Relaxed crystal structures

SrPoSe3 (Pnma), relaxed in vdW-DF-cx:
{"group": "Pnma", "cell": {"a": 7.907, "b": 10.44, "c": 7.078}, "sites": [["Sr", "4c", 0.1076, 0.25, 0.9538], ["Po", "4b", 0, 0, 0.5], ["Se", "4c", 0.4478, 0.25, 0.1507], ["Se", "8d", 0.318, 0.064, 0.6661]]}

SrPoO3 (Imma), relaxed in vdW-DF-cx:
{"group": "Imma", "cell": {"a": 6.112, "b": 8.574, "c": 6.089}, "sites": [["Sr", "4e", 0, 0.25, 0.5246], ["Po", "4a", 0, 0, 0], ["O", "4e", 0, 0.25, 0.1163], ["O", "8g", 0.25, 0.9334, 0.25]]}
